Relaxed point defects in YZnAsO (R-3m)

Each is one defect in a periodic cell, named by the atoms that it adds and removes. Nearby atoms may have rearranged, and its site needn't be the most stable one. Unless it was free, the lattice is the bulk crystal's, which may come from another functional.

Y in place of one O atom (As14O13Y15Zn14, charge +1, atomic moments summing to 1.2 μB), loosely relaxed in r2SCAN+rVV10:
56
Lattice="-9.8377 -3.4079 0 -7.8702 6.8158 0 -1.9675 -1.136 -10.2604" pbc="T T T"
O -9.884 -3.395 -9.379
O -15.736 -0.008 -9.362
O -7.835 -0.043 -9.369
O -11.78 0.061 -9.366
O -3.947 0.165 -9.372
O -13.926 3.333 -9.327
O -9.67 3.308 -9.35
Y -11.866 4.496 -8.983
Y -7.921 -2.277 -8.816
Y -11.789 -2.203 -8.841
Y -17.65 1.137 -8.839
Y -13.774 1.09 -8.813
Y -9.807 1.097 -8.815
Y -5.942 1.142 -8.824
As -9.883 5.656 -7.111
As -5.925 -1.156 -6.877
As -11.826 2.287 -6.883
As -13.759 -1.126 -6.817
As -9.837 -1.124 -6.81
As -15.737 2.244 -6.809
As -7.85 2.25 -6.808
Zn -9.834 3.391 -6.152
Zn -9.854 -3.419 -6.146
Zn -3.967 -0.006 -6.148
Zn -11.794 0.04 -6.009
Zn -13.778 3.421 -6.01
Zn -5.897 3.389 -5.975
Zn -7.856 -0.007 -5.949
Zn -9.844 5.675 -4.8
Zn -13.696 -1.106 -4.266
Zn -5.97 -1.139 -4.29
Zn -15.734 2.204 -4.259
Zn -11.865 2.324 -4.308
Zn -9.823 -1.089 -4.246
Zn -7.822 2.245 -4.248
As -9.849 -3.412 -3.516
As -3.943 -0.018 -3.529
As -9.832 3.42 -3.523
As -7.875 0.01 -3.354
As -11.771 0.091 -3.421
As -5.844 3.349 -3.393
As -13.836 3.42 -3.418
Y -9.847 5.682 -2.185
Y -13.781 1.143 -1.36
Y -7.979 -2.269 -1.333
Y -11.802 -1.799 -1.256
Y -5.829 1.032 -1.331
Y -9.781 1.272 -1.331
Y -12.161 4.316 -1.233
Y -7.508 4.306 -1.238
O -6.037 -1.185 -0.8
O -9.801 -0.963 -0.81
O -11.852 2.168 -0.795
O -7.747 2.152 -0.798
O -15.635 2.292 -0.813
O -4.004 2.362 -0.813

Y in place of one O atom (As14O13Y15Zn14, charge +3, atomic moments summing to 1.3 μB), loosely relaxed in r2SCAN+rVV10:
56
Lattice="-9.8377 -3.4079 0 -7.8702 6.8158 0 -1.9675 -1.136 -10.2604" pbc="T T T"
O -3.905 -0.036 -9.508
O -9.842 3.436 -9.497
O -9.918 -3.419 -9.389
O -15.749 0.003 -9.368
O -7.821 -0.05 -9.364
O -11.773 0.068 -9.37
O -13.916 3.342 -9.335
Y -11.8 -2.237 -8.864
Y -17.695 1.139 -8.866
Y -7.934 -2.276 -8.798
Y -13.777 1.083 -8.817
Y -9.822 1.122 -8.827
Y -5.932 1.122 -8.84
Y -11.922 4.496 -8.841
As -9.867 5.663 -7.005
As -13.76 -1.162 -6.864
As -11.815 2.301 -6.855
As -7.874 2.252 -6.853
As -9.846 -1.128 -6.807
As -5.92 -1.135 -6.825
As -15.755 2.246 -6.803
Zn -9.845 -3.404 -6.117
Zn -11.812 0.041 -6.068
Zn -3.949 -0.008 -6.078
Zn -9.816 3.399 -6.091
Zn -5.896 3.369 -6.066
Zn -7.875 0.005 -5.954
Zn -13.795 3.42 -6.016
Zn -9.817 5.681 -4.671
Zn -13.651 -1.143 -4.328
Zn -15.746 2.197 -4.276
Zn -7.83 2.26 -4.29
Zn -11.851 2.373 -4.308
Zn -9.81 -1.103 -4.249
Zn -5.94 -1.111 -4.248
As -11.766 0.125 -3.482
As -5.795 3.308 -3.468
As -9.856 -3.42 -3.39
As -7.873 0.033 -3.371
As -3.87 -0.029 -3.413
As -13.849 3.427 -3.419
As -9.816 3.461 -3.428
Y -9.81 5.676 -1.966
Y -11.844 -1.692 -1.377
Y -13.774 1.168 -1.361
Y -7.394 4.211 -1.372
Y -7.971 -2.242 -1.343
Y -5.828 1.005 -1.326
Y -9.77 1.258 -1.332
Y -12.21 4.314 -1.252
O -6.051 -1.194 -0.785
O -9.823 -0.964 -0.831
O -7.722 2.141 -0.799
O -11.84 2.171 -0.8
O -15.648 2.28 -0.84
O -4.005 2.383 -0.819

Y in place of one O atom (As14O13Y15Zn14, charge +5), relaxed in r2SCAN+rVV10:
56
Lattice="-9.8377 -3.4079 0 -7.8702 6.8158 0 -1.9675 -1.136 -10.2604" pbc="T T T"
O -3.901 -0.528 -9.865
O -10.259 3.632 -9.865
O -13.353 3.701 -9.85
O -9.909 -3.41 -9.41
O -7.857 -0.058 -9.39
O -15.73 -0.005 -9.368
O -11.756 0.064 -9.39
Y -11.732 -2.247 -8.871
Y -7.917 -2.234 -8.868
Y -13.733 1.036 -8.865
Y -9.845 1.103 -8.873
Y -6.014 1.148 -8.861
Y -17.665 1.191 -8.897
Y -11.826 4.594 -8.275
As -13.762 -1.259 -6.943
As -15.746 2.262 -6.947
As -7.941 2.32 -6.899
As -9.817 -1.151 -6.829
As -11.789 2.24 -6.803
As -9.759 5.727 -6.782
As -5.968 -1.06 -6.741
Zn -5.869 3.362 -6.211
Zn -11.823 -0.047 -6.105
Zn -13.826 3.407 -6.091
Zn -9.76 -3.372 -5.956
Zn -3.923 -0.043 -5.904
Zn -7.949 0.092 -5.942
Zn -9.831 3.444 -5.943
Zn -15.878 2.153 -4.367
Zn -13.608 -1.252 -4.333
Zn -7.92 2.295 -4.254
Zn -11.83 2.441 -4.277
Zn -9.817 5.69 -4.305
Zn -9.821 -1.168 -4.209
Zn -5.924 -1.088 -4.174
As -11.778 0.169 -3.57
As -5.757 3.26 -3.641
As -13.978 3.363 -3.565
As -7.9 0.041 -3.391
As -9.913 -3.463 -3.214
As -3.839 -0.066 -3.197
As -9.839 3.527 -3.21
Y -11.806 -1.661 -1.585
Y -12.37 4.234 -1.597
Y -7.296 4.228 -1.633
Y -8.003 -2.249 -1.377
Y -5.852 1.021 -1.37
Y -13.754 1.128 -1.37
Y -9.756 1.249 -1.373
Y -9.817 5.641 -0.907
O -6.053 -1.229 -0.82
O -9.858 -0.955 -0.82
O -15.62 2.235 -0.847
O -11.865 2.203 -0.823
O -7.709 2.21 -0.83
O -3.969 2.361 -0.826

Y in place of one O atom (As14O13Y15Zn14, charge -1), loosely relaxed in r2SCAN+rVV10:
56
Lattice="-9.8377 -3.4079 0 -7.8702 6.8158 0 -1.9675 -1.136 -10.2604" pbc="T T T"
O -9.875 -3.381 -9.372
O -15.724 -0.006 -9.362
O -11.778 0.049 -9.37
O -7.847 -0.031 -9.368
O -3.952 0.272 -9.32
O -14.008 3.297 -9.311
O -9.547 3.253 -9.319
Y -11.882 4.549 -9.042
Y -11.791 -2.196 -8.853
Y -7.923 -2.266 -8.836
Y -17.631 1.146 -8.845
Y -13.757 1.096 -8.835
Y -9.814 1.096 -8.842
Y -5.953 1.148 -8.835
As -9.89 5.652 -7.132
As -5.922 -1.156 -6.89
As -11.824 2.291 -6.912
As -13.767 -1.107 -6.812
As -9.836 -1.118 -6.821
As -15.736 2.248 -6.806
As -7.836 2.244 -6.8
Zn -9.828 3.389 -6.163
Zn -9.873 -3.421 -6.143
Zn -3.962 0.004 -6.147
Zn -11.796 0.05 -6
Zn -13.771 3.423 -6.01
Zn -7.849 -0.017 -5.941
Zn -5.902 3.4 -5.938
Zn -9.864 5.656 -4.798
Zn -13.715 -1.112 -4.25
Zn -5.94 -1.143 -4.271
Zn -11.858 2.308 -4.306
Zn -9.83 -1.109 -4.239
Zn -15.747 2.204 -4.247
Zn -7.831 2.235 -4.236
As -3.918 -0.022 -3.555
As -9.835 3.419 -3.57
As -9.871 -3.427 -3.544
As -7.87 -0.009 -3.355
As -11.773 0.066 -3.414
As -13.828 3.411 -3.422
As -5.862 3.351 -3.364
Y -9.84 5.661 -2.129
Y -13.759 1.135 -1.362
Y -8.035 -2.293 -1.327
Y -5.795 1.021 -1.333
Y -9.786 1.308 -1.343
Y -11.798 -1.916 -1.217
Y -12.138 4.375 -1.22
Y -7.547 4.367 -1.204
O -6.073 -1.189 -0.815
O -9.812 -0.951 -0.817
O -7.74 2.144 -0.818
O -11.853 2.161 -0.811
O -15.597 2.297 -0.818
O -4.002 2.372 -0.818

Y in place of one O atom (As14O13Y15Zn14, charge -3, atomic moments summing to 1.6 μB), loosely relaxed in r2SCAN+rVV10:
56
Lattice="-9.8377 -3.4079 0 -7.8702 6.8158 0 -1.9675 -1.136 -10.2604" pbc="T T T"
O -9.875 -3.385 -9.354
O -15.728 -0.016 -9.358
O -11.802 0.027 -9.366
O -7.876 -0.024 -9.364
O -3.949 0.276 -9.323
O -14.129 3.247 -9.29
O -9.498 3.243 -9.313
Y -11.861 4.569 -9.021
Y -11.797 -2.219 -8.871
Y -9.845 1.108 -8.87
Y -5.964 1.123 -8.866
Y -17.626 1.155 -8.857
Y -7.957 -2.252 -8.836
Y -13.758 1.085 -8.848
As -9.877 5.658 -7.068
As -11.83 2.305 -6.965
As -5.917 -1.161 -6.935
As -13.77 -1.117 -6.829
As -9.857 -1.107 -6.842
As -7.834 2.241 -6.824
As -15.755 2.255 -6.796
Zn -9.874 -3.396 -6.064
Zn -3.97 -0.001 -6.087
Zn -9.83 3.376 -6.133
Zn -7.85 -0.026 -5.976
Zn -11.812 0.075 -6.013
Zn -13.776 3.416 -6.021
Zn -5.9 3.4 -5.951
Zn -9.857 5.657 -4.696
Zn -13.687 -1.134 -4.26
Zn -5.915 -1.145 -4.307
Zn -7.818 2.217 -4.253
Zn -11.813 2.36 -4.328
Zn -9.837 -1.134 -4.24
Zn -15.78 2.228 -4.235
As -9.79 3.404 -3.562
As -9.878 -3.413 -3.48
As -3.926 -0.016 -3.521
As -11.763 0.11 -3.466
As -13.811 3.408 -3.453
As -7.857 -0.029 -3.403
As -5.829 3.344 -3.412
Y -9.864 5.627 -1.998
Y -13.736 1.102 -1.355
Y -8.04 -2.299 -1.337
Y -5.809 1.023 -1.338
Y -9.816 1.315 -1.343
Y -11.786 -1.791 -1.244
Y -7.41 4.31 -1.217
Y -12.186 4.384 -1.183
O -6.115 -1.175 -0.819
O -9.732 -0.936 -0.825
O -7.771 2.079 -0.834
O -11.869 2.18 -0.819
O -4.052 2.343 -0.831
O -15.524 2.352 -0.825

Y in place of one O atom (As14O13Y15Zn14, charge +2, atomic moments summing to 1.9 μB), relaxed in r2SCAN+rVV10:
56
Lattice="-9.8377 -3.4079 0 -7.8702 6.8158 0 -1.9675 -1.136 -10.2604" pbc="T T T"
O -9.897 -3.403 -9.378
O -15.725 -0.006 -9.362
O -7.834 -0.046 -9.368
O -11.778 0.072 -9.369
O -3.947 0.12 -9.389
O -9.722 3.337 -9.389
O -13.886 3.362 -9.377
Y -11.852 4.537 -8.954
Y -7.921 -2.271 -8.814
Y -11.788 -2.204 -8.835
Y -17.653 1.14 -8.839
Y -13.766 1.1 -8.824
Y -9.809 1.106 -8.818
Y -5.94 1.141 -8.823
As -9.875 5.664 -7.071
As -5.915 -1.149 -6.857
As -11.823 2.3 -6.878
As -13.754 -1.131 -6.829
As -9.832 -1.125 -6.807
As -15.739 2.253 -6.821
As -7.855 2.255 -6.813
Zn -9.856 -3.414 -6.134
Zn -3.961 0 -6.118
Zn -9.831 3.396 -6.142
Zn -11.79 0.045 -6.028
Zn -13.781 3.422 -6.017
Zn -5.887 3.39 -6.01
Zn -7.855 -0.002 -5.949
Zn -9.864 5.659 -4.748
Zn -13.688 -1.114 -4.294
Zn -5.95 -1.14 -4.266
Zn -15.756 2.193 -4.284
Zn -7.828 2.242 -4.252
Zn -11.869 2.323 -4.312
Zn -9.82 -1.103 -4.247
As -9.878 -3.434 -3.483
As -3.913 -0.021 -3.473
As -9.839 3.428 -3.487
As -7.874 0.004 -3.359
As -11.769 0.088 -3.437
As -5.83 3.335 -3.419
As -13.862 3.402 -3.429
Y -9.84 5.669 -2.093
Y -13.763 1.132 -1.359
Y -7.999 -2.27 -1.331
Y -11.803 -1.765 -1.279
Y -5.842 1.03 -1.331
Y -9.774 1.259 -1.338
Y -12.253 4.299 -1.275
Y -7.426 4.292 -1.276
O -6.064 -1.187 -0.799
O -9.808 -0.958 -0.807
O -11.843 2.175 -0.807
O -7.746 2.159 -0.802
O -15.615 2.285 -0.814
O -4.004 2.356 -0.813

Y in place of one O atom (As14O13Y15Zn14, charge +4, atomic moments summing to 0.8 μB), loosely relaxed in r2SCAN+rVV10:
56
Lattice="-9.8377 -3.4079 0 -7.8702 6.8158 0 -1.9675 -1.136 -10.2604" pbc="T T T"
O -10.219 3.939 -9.939
O -13.399 3.975 -9.914
O -3.933 -0.25 -9.688
O -9.915 -3.448 -9.419
O -15.73 -0.082 -9.37
O -7.842 -0.116 -9.387
O -11.777 -0.018 -9.364
Y -11.796 -2.339 -8.892
Y -7.873 -2.286 -8.895
Y -5.949 1.064 -8.89
Y -17.714 1.172 -8.924
Y -13.768 0.896 -8.792
Y -9.82 0.921 -8.782
Y -11.828 4.653 -8.381
As -15.742 2.208 -6.974
As -13.755 -1.301 -6.895
As -11.775 2.234 -6.88
As -7.946 2.278 -6.911
As -9.813 -1.228 -6.823
As -9.768 5.697 -6.772
As -5.978 -1.104 -6.732
Zn -5.879 3.313 -6.19
Zn -11.808 -0.057 -6.106
Zn -13.816 3.361 -6.12
Zn -9.831 3.423 -5.955
Zn -9.75 -3.443 -5.938
Zn -3.94 -0.089 -5.875
Zn -7.953 0.054 -5.936
Zn -15.854 2.168 -4.359
Zn -13.605 -1.218 -4.308
Zn -7.922 2.311 -4.257
Zn -11.814 2.463 -4.313
Zn -9.82 5.691 -4.304
Zn -9.826 -1.161 -4.195
Zn -5.931 -1.067 -4.173
As -11.763 0.198 -3.594
As -5.773 3.278 -3.621
As -13.945 3.383 -3.573
As -7.909 0.062 -3.382
As -9.892 -3.449 -3.26
As -3.851 -0.037 -3.224
As -9.837 3.529 -3.202
Y -12.332 4.237 -1.561
Y -7.322 4.237 -1.582
Y -11.801 -1.567 -1.524
Y -7.996 -2.263 -1.39
Y -5.867 1.017 -1.368
Y -13.746 1.121 -1.373
Y -9.76 1.267 -1.333
Y -9.825 5.785 -1.077
O -15.584 2.22 -0.866
O -4.043 2.346 -0.852
O -6.075 -1.246 -0.846
O -9.798 -0.96 -0.835
O -11.86 2.225 -0.759
O -7.722 2.231 -0.75

Y in place of one O atom (As14O13Y15Zn14, charge -2, atomic moments summing to 0.8 μB), loosely relaxed in r2SCAN+rVV10:
56
Lattice="-9.8377 -3.4079 0 -7.8702 6.8158 0 -1.9675 -1.136 -10.2604" pbc="T T T"
O -9.883 -3.362 -9.365
O -15.735 -0.006 -9.359
O -11.802 0.043 -9.37
O -7.852 -0.021 -9.367
O -3.958 0.301 -9.306
O -9.523 3.246 -9.33
O -14.047 3.287 -9.306
Y -11.89 4.557 -9.022
Y -11.798 -2.196 -8.85
Y -9.833 1.109 -8.862
Y -17.648 1.158 -8.86
Y -7.938 -2.257 -8.845
Y -13.769 1.096 -8.841
Y -5.969 1.154 -8.838
As -9.895 5.657 -7.099
As -5.927 -1.155 -6.917
As -11.831 2.293 -6.933
As -13.771 -1.105 -6.824
As -9.85 -1.104 -6.839
As -15.754 2.258 -6.807
As -7.859 2.255 -6.797
Zn -9.882 -3.401 -6.114
Zn -3.975 0.009 -6.116
Zn -9.854 3.394 -6.117
Zn -7.857 -0.016 -5.957
Zn -11.807 0.059 -5.999
Zn -13.776 3.418 -6.016
Zn -5.909 3.403 -5.952
Zn -9.864 5.657 -4.745
Zn -5.927 -1.156 -4.308
Zn -13.687 -1.141 -4.265
Zn -11.812 2.32 -4.308
Zn -9.831 -1.131 -4.246
Zn -15.737 2.202 -4.24
Zn -7.83 2.222 -4.231
As -9.852 -3.434 -3.531
As -3.923 -0.036 -3.548
As -9.806 3.418 -3.528
As -7.856 -0.032 -3.384
As -11.764 0.065 -3.421
As -5.825 3.327 -3.406
As -13.8 3.403 -3.444
Y -9.832 5.672 -2.062
Y -13.78 1.124 -1.36
Y -8.041 -2.279 -1.332
Y -5.788 1.031 -1.331
Y -9.801 1.308 -1.349
Y -11.792 -1.917 -1.202
Y -7.43 4.3 -1.234
Y -12.143 4.374 -1.215
O -6.083 -1.179 -0.822
O -9.817 -0.939 -0.818
O -7.769 2.082 -0.829
O -11.877 2.159 -0.815
O -15.552 2.368 -0.827
O -3.983 2.362 -0.818

Y in place of one O atom (As14O13Y15Zn14, charge -4, atomic moments summing to 2.4 μB), loosely relaxed in r2SCAN+rVV10:
56
Lattice="-9.8377 -3.4079 0 -7.8702 6.8158 0 -1.9675 -1.136 -10.2604" pbc="T T T"
O -9.854 -3.387 -9.353
O -15.724 -0.001 -9.36
O -11.788 0.002 -9.363
O -7.868 0.008 -9.359
O -3.939 0.31 -9.309
O -14.151 3.226 -9.31
O -9.423 3.203 -9.31
Y -11.88 4.612 -8.995
Y -11.773 -2.232 -8.874
Y -7.933 -2.237 -8.868
Y -13.736 1.092 -8.872
Y -9.845 1.105 -8.874
Y -5.961 1.142 -8.872
Y -17.62 1.167 -8.866
As -11.807 2.322 -6.977
As -9.864 5.657 -7.036
As -9.844 -1.111 -6.858
As -5.915 -1.147 -6.944
As -13.749 -1.105 -6.842
As -15.758 2.257 -6.805
As -7.819 2.251 -6.813
Zn -3.966 0.009 -6.082
Zn -13.776 3.415 -6.063
Zn -9.811 3.378 -6.08
Zn -9.868 -3.386 -6.021
Zn -7.85 -0.019 -5.976
Zn -11.79 0.089 -6.031
Zn -5.872 3.401 -5.951
Zn -9.863 5.658 -4.642
Zn -13.697 -1.158 -4.27
Zn -5.924 -1.154 -4.311
Zn -15.824 2.199 -4.252
Zn -11.813 2.358 -4.329
Zn -9.843 -1.149 -4.246
Zn -7.84 2.228 -4.247
As -9.894 -3.419 -3.451
As -3.949 -0.029 -3.518
As -11.776 0.096 -3.486
As -13.852 3.381 -3.512
As -9.81 3.411 -3.51
As -7.869 -0.033 -3.42
As -5.836 3.334 -3.412
Y -9.89 5.663 -1.907
Y -13.749 1.144 -1.357
Y -8.02 -2.322 -1.335
Y -5.78 1.034 -1.338
Y -9.796 1.298 -1.347
Y -11.779 -1.754 -1.229
Y -12.313 4.29 -1.224
Y -7.423 4.283 -1.21
O -6.166 -1.102 -0.835
O -9.707 -0.94 -0.828
O -11.823 2.115 -0.837
O -7.761 2.061 -0.837
O -15.568 2.324 -0.838
O -4.04 2.385 -0.835

Y in place of one As atom (As13O14Y15Zn14, charge +2), loosely relaxed in r2SCAN+rVV10:
56
Lattice="-9.8377 -3.4079 0 -7.8702 6.8158 0 -1.9675 -1.136 -10.2604" pbc="T T T"
O -14.096 3.212 -9.559
O -9.829 -3.392 -9.492
O -15.675 -0.07 -9.428
O -7.832 0.016 -9.37
O -11.736 0.088 -9.419
O -3.563 -0.266 -9.264
O -9.871 3.897 -9.275
Y -12.313 4.253 -9.166
Y -11.642 -2.099 -8.955
Y -17.468 1.188 -8.968
Y -7.967 -2.271 -8.923
Y -13.79 1.031 -8.908
Y -9.772 1.133 -8.797
Y -5.895 1.138 -8.812
Y -10.451 5.318 -7.567
As -13.605 -1.196 -6.86
As -5.708 -1.099 -6.879
As -7.866 2.411 -6.857
As -11.694 2.452 -6.892
As -9.752 -1.165 -6.823
As -15.71 2.259 -6.843
Zn -10.166 -3.656 -6.414
Zn -15.619 -0.032 -5.999
Zn -11.69 0.095 -6.008
Zn -7.796 0.054 -6.016
Zn -13.778 3.427 -6.026
Zn -3.943 0.132 -5.653
Zn -9.741 3.336 -5.655
Zn -9.893 5.656 -4.541
Zn -9.808 -1.254 -4.258
Zn -15.868 2.277 -4.313
Zn -13.753 -1.103 -4.159
Zn -5.889 -1.131 -4.171
Zn -11.789 2.266 -4.17
Zn -7.842 2.267 -4.164
As -11.743 -0.017 -3.452
As -13.83 3.364 -3.486
As -9.931 -3.47 -3.4
As -7.875 0 -3.447
As -5.889 3.421 -3.4
As -3.916 0.016 -3.274
As -9.817 3.448 -3.278
Y -11.986 4.454 -1.564
Y -7.898 -2.264 -1.472
Y -13.706 1.054 -1.429
Y -9.8 1.194 -1.404
Y -1.874 1.081 -1.329
Y -5.885 1.175 -1.347
Y -7.836 4.648 -1.319
O -10.016 5.576 -0.954
O -9.819 -1.061 -0.878
O -5.986 -1.072 -0.89
O -15.635 2.242 -0.885
O -11.792 2.165 -0.882
O -3.792 2.19 -0.74
O -7.798 2.422 -0.735

Y in place of one As atom (As13O14Y15Zn14, charge +4), loosely relaxed in r2SCAN+rVV10:
56
Lattice="-9.8377 -3.4079 0 -7.8702 6.8158 0 -1.9675 -1.136 -10.2604" pbc="T T T"
O -15.711 -0.024 -9.467
O -11.874 0.02 -9.47
O -4.043 0.013 -9.47
O -9.849 3.31 -9.51
O -7.84 0.017 -9.438
O -13.683 3.483 -9.439
Y -12.038 -2.218 -8.994
Y -9.871 1.091 -8.957
Y -7.918 4.336 -9.027
Y -11.682 4.587 -8.962
Y -7.626 -2.151 -8.865
Y -13.774 1.154 -8.936
Y -5.933 1.175 -8.943
O -11.103 -4.14 -8.458
As -9.817 -1.17 -6.987
As -15.746 2.203 -6.969
As -11.707 2.253 -6.918
As -13.69 -1.411 -6.774
As -5.884 -1.032 -6.808
As -8.036 2.533 -6.839
Y -10.507 -3.805 -6.425
Zn -7.907 0.29 -6.076
Zn -13.646 3.334 -6.144
Zn -11.853 -0.025 -6.011
Zn -5.851 3.248 -6.016
Zn -3.722 -0.39 -5.88
Zn -10.088 3.762 -5.925
Zn -7.952 -2.309 -5.605
Zn -9.987 -1.156 -4.289
Zn -15.818 2.15 -4.301
Zn -11.838 2.203 -4.327
Zn -7.952 2.342 -4.279
Zn -5.927 -1.093 -4.18
Zn -3.98 2.189 -4.241
Zn -10.06 5.539 -4.098
As -9.964 -3.477 -3.597
As -13.837 3.379 -3.557
As -7.978 0.002 -3.537
As -11.88 -0.021 -3.428
As -5.939 3.353 -3.43
As -4.026 -0.018 -3.272
As -9.937 3.32 -3.344
Y -7.946 -2.309 -1.659
Y -7.924 4.506 -1.47
Y -13.778 1.137 -1.445
Y -9.877 1.126 -1.431
Y -5.96 1.137 -1.4
Y -2.036 1.116 -1.436
Y -11.827 4.516 -1.389
O -9.785 -1.215 -0.894
O -7.897 2.2 -0.91
O -11.861 2.294 -0.88
O -3.992 2.289 -0.902
O -15.764 2.361 -0.921
O -9.795 5.686 -0.886
O -6.174 -1.31 -0.707

Y in place of one As atom (As13O14Y15Zn14, charge -2, atomic moments summing to 1.4 μB), loosely relaxed in r2SCAN+rVV10:
56
Lattice="-9.8377 -3.4079 0 -7.8702 6.8158 0 -1.9675 -1.136 -10.2604" pbc="T T T"
O -9.719 -3.306 -9.501
O -4.066 0.28 -9.513
O -15.603 0.019 -9.449
O -11.783 0.008 -9.376
O -7.914 0.068 -9.404
O -13.931 3.33 -9.419
O -9.365 3.279 -9.392
Y -4.54 -1.845 -8.964
Y -17.313 1.32 -9.018
Y -11.821 -2.394 -8.87
Y -7.882 -2.17 -8.896
Y -13.697 1.121 -8.86
Y -9.812 1.081 -8.876
Y -5.989 1.23 -8.921
Y -10.02 4.394 -7.563
As -13.758 -1.197 -6.819
As -9.927 -1.237 -6.823
As -6.079 -0.9 -6.764
As -15.626 2.327 -6.838
As -11.757 2.38 -6.772
As -7.934 2.517 -6.763
Zn -18.074 2.975 -6.469
Zn -3.626 -0.259 -6.435
Zn -15.661 0.04 -5.962
Zn -11.839 0.027 -6.025
Zn -8.09 0.154 -6.007
Zn -13.749 3.6 -6.018
Zn -9.828 3.119 -5.337
Zn -9.852 5.545 -4.635
Zn -9.82 -1.296 -4.308
Zn -5.83 -1.005 -4.258
Zn -3.937 2.167 -4.269
Zn -15.806 2.342 -4.311
Zn -7.797 2.283 -4.057
Zn -11.826 2.237 -4.039
As -13.783 3.471 -3.452
As -9.924 -3.501 -3.394
As -11.772 -0.058 -3.417
As -3.822 -0.055 -3.393
As -7.899 -0.019 -3.413
As -5.843 3.465 -3.386
As -9.805 3.397 -3.046
Y -7.877 -2.226 -1.456
Y -13.689 1.142 -1.459
Y -5.873 1.155 -1.409
Y -1.967 1.15 -1.446
Y -11.84 4.594 -1.38
Y -9.811 1.102 -1.325
Y -7.805 4.632 -1.269
O -5.917 -1.069 -0.893
O -15.572 2.352 -0.93
O -4.037 2.372 -0.894
O -9.822 -1.17 -0.849
O -11.777 2.247 -0.834
O -7.857 2.238 -0.821
O -9.833 5.69 -0.769

Y in place of one As atom (As13O14Y15Zn14, charge -4), loosely relaxed in r2SCAN+rVV10:
56
Lattice="-9.8377 -3.4079 0 -7.8702 6.8158 0 -1.9675 -1.136 -10.2604" pbc="T T T"
O -9.665 -3.253 -9.5
O -4.037 0.368 -9.514
O -15.625 0.036 -9.431
O -11.814 0.025 -9.373
O -7.963 0.078 -9.379
O -9.265 3.152 -9.38
O -13.895 3.302 -9.396
Y -4.493 -1.792 -9.027
Y -17.36 1.366 -9.017
Y -11.788 -2.459 -8.898
Y -7.799 -2.142 -8.916
Y -9.844 1.045 -8.876
Y -13.719 1.112 -8.862
Y -6.015 1.19 -8.946
Y -10.013 4.338 -7.595
As -9.921 -1.254 -6.813
As -13.747 -1.208 -6.816
As -6.046 -0.9 -6.767
As -15.65 2.326 -6.831
As -11.767 2.359 -6.76
As -7.915 2.5 -6.737
Zn -3.573 -0.278 -6.488
Zn -18.123 2.956 -6.498
Zn -11.832 0.019 -6.021
Zn -8.076 0.139 -6.007
Zn -13.757 3.593 -6.045
Zn -15.647 0.036 -5.949
Zn -9.835 3.123 -5.34
Zn -9.865 5.543 -4.639
Zn -9.835 -1.291 -4.299
Zn -5.831 -1.004 -4.27
Zn -3.947 2.187 -4.277
Zn -15.828 2.344 -4.309
Zn -7.804 2.286 -4.055
Zn -11.813 2.244 -4.015
As -13.788 3.474 -3.468
As -9.944 -3.497 -3.382
As -11.786 -0.057 -3.397
As -7.902 -0.022 -3.419
As -3.827 -0.039 -3.409
As -5.855 3.47 -3.367
As -9.801 3.413 -3.034
Y -7.903 -2.221 -1.445
Y -5.833 1.12 -1.373
Y -2.002 1.135 -1.422
Y -13.692 1.172 -1.436
Y -11.846 4.669 -1.354
Y -9.816 1.114 -1.315
Y -7.804 4.698 -1.195
O -9.812 -1.139 -0.872
O -5.967 -1.105 -0.933
O -15.545 2.366 -0.936
O -4.079 2.444 -0.904
O -11.784 2.244 -0.834
O -7.87 2.185 -0.825
O -9.834 5.635 -0.801

Y in place of one As atom (As13O14Y15Zn14, charge +1, atomic moments summing to 0.6 μB), relaxed in r2SCAN+rVV10:
56
Lattice="-9.8377 -3.4079 0 -7.8702 6.8158 0 -1.9675 -1.136 -10.2604" pbc="T T T"
O -14.142 3.16 -9.578
O -9.803 -3.376 -9.502
O -15.667 -0.072 -9.424
O -11.735 0.092 -9.418
O -7.899 0.085 -9.375
O -9.812 3.823 -9.254
O -3.5 -0.269 -9.23
Y -12.432 4.317 -9.177
Y -17.444 1.203 -8.974
Y -7.929 -2.205 -8.947
Y -11.629 -2.119 -8.935
Y -13.785 1.021 -8.906
Y -5.894 1.054 -8.836
Y -9.805 1.217 -8.821
Y -10.467 5.218 -7.575
As -13.607 -1.197 -6.856
As -11.72 2.451 -6.871
As -9.752 -1.158 -6.831
As -5.686 -1.077 -6.815
As -15.717 2.285 -6.835
As -7.858 2.431 -6.848
Zn -10.204 -3.655 -6.465
Zn -15.607 -0.007 -6.006
Zn -11.689 0.087 -6.007
Zn -7.796 0.072 -6.015
Zn -13.786 3.444 -6.008
Zn -3.857 0.117 -5.657
Zn -9.756 3.274 -5.64
Zn -9.869 5.629 -4.548
Zn -9.809 -1.255 -4.273
Zn -15.89 2.292 -4.312
Zn -13.748 -1.114 -4.174
Zn -5.873 -1.112 -4.181
Zn -11.808 2.253 -4.181
Zn -7.826 2.273 -4.171
As -13.844 3.371 -3.468
As -9.951 -3.463 -3.387
As -11.743 -0.027 -3.44
As -7.88 0.002 -3.44
As -5.882 3.434 -3.4
As -3.889 0.011 -3.259
As -9.823 3.443 -3.275
Y -11.994 4.466 -1.574
Y -7.901 -2.257 -1.47
Y -13.701 1.055 -1.423
Y -9.802 1.189 -1.398
Y -1.893 1.054 -1.287
Y -5.863 1.177 -1.346
Y -7.836 4.639 -1.314
O -9.826 -1.062 -0.866
O -6.009 -1.062 -0.916
O -15.632 2.249 -0.886
O -11.79 2.155 -0.888
O -9.967 5.517 -0.948
O -3.796 2.24 -0.768
O -7.813 2.428 -0.765
